Relaxed point defects in BaPd3Al2 (P6/mmm)

Each is one defect in a periodic cell, named by the atoms that it adds and removes. Nearby atoms may have rearranged, and its site needn't be the most stable one. Unless it was free, the lattice is the bulk crystal's, which may come from another functional.

One Pd vacancy (Al18Ba9Pd26), relaxed in r2SCAN:
53
Lattice="-8.7509 -5.0523 0 8.7509 -5.0523 0 0 0 11.7943" pbc="T T T"
Al 2.917 -8.378 0.034
Ba -8.733 -5.052 0.008
Ba -2.935 -5.052 0.008
Ba 2.917 -5.052 0.003
Al 2.917 -1.727 0.034
Pd -1.458 -7.579 1.966
Pd 1.477 -7.525 1.966
Pd 4.357 -7.525 1.966
Pd -0.059 -5.052 1.966
Pd 5.893 -5.052 1.966
Pd 1.477 -2.58 1.966
Pd 4.357 -2.58 1.966
Pd -1.458 -2.526 1.966
Al -2.901 -8.418 3.939
Al 2.917 -8.378 3.898
Al -0.016 -6.739 3.939
Ba -8.733 -5.052 3.923
Ba -2.935 -5.052 3.923
Ba 2.917 -5.052 3.928
Al -0.016 -3.366 3.939
Al -2.901 -1.686 3.939
Al 2.917 -1.727 3.898
Pd -5.834 -5.052 5.754
Pd -4.377 -7.576 5.917
Pd -1.458 -7.579 5.912
Pd 1.46 -7.581 5.917
Pd 0.002 -5.052 5.889
Pd 5.832 -5.052 5.889
Pd -4.377 -2.529 5.917
Pd -1.458 -2.526 5.912
Pd 1.46 -2.523 5.917
Al -5.834 -6.656 7.863
Al 0.007 -6.732 7.863
Al 5.827 -6.732 7.863
Ba -2.904 -5.052 7.863
Ba 2.917 -5.052 7.863
Ba 8.738 -5.052 7.863
Al -5.834 -3.449 7.863
Al 0.007 -3.373 7.863
Al 5.827 -3.373 7.863
Pd -4.377 -7.576 9.809
Pd -1.458 -7.579 9.814
Pd 1.46 -7.581 9.809
Pd 0.002 -5.052 9.836
Pd 5.832 -5.052 9.836
Pd -4.377 -2.529 9.809
Pd -1.458 -2.526 9.814
Pd 1.46 -2.523 9.809
Pd -5.834 -5.052 9.972
Al -2.901 -8.418 11.786
Al -0.016 -6.739 11.786
Al -0.016 -3.366 11.786
Al -2.901 -1.686 11.786
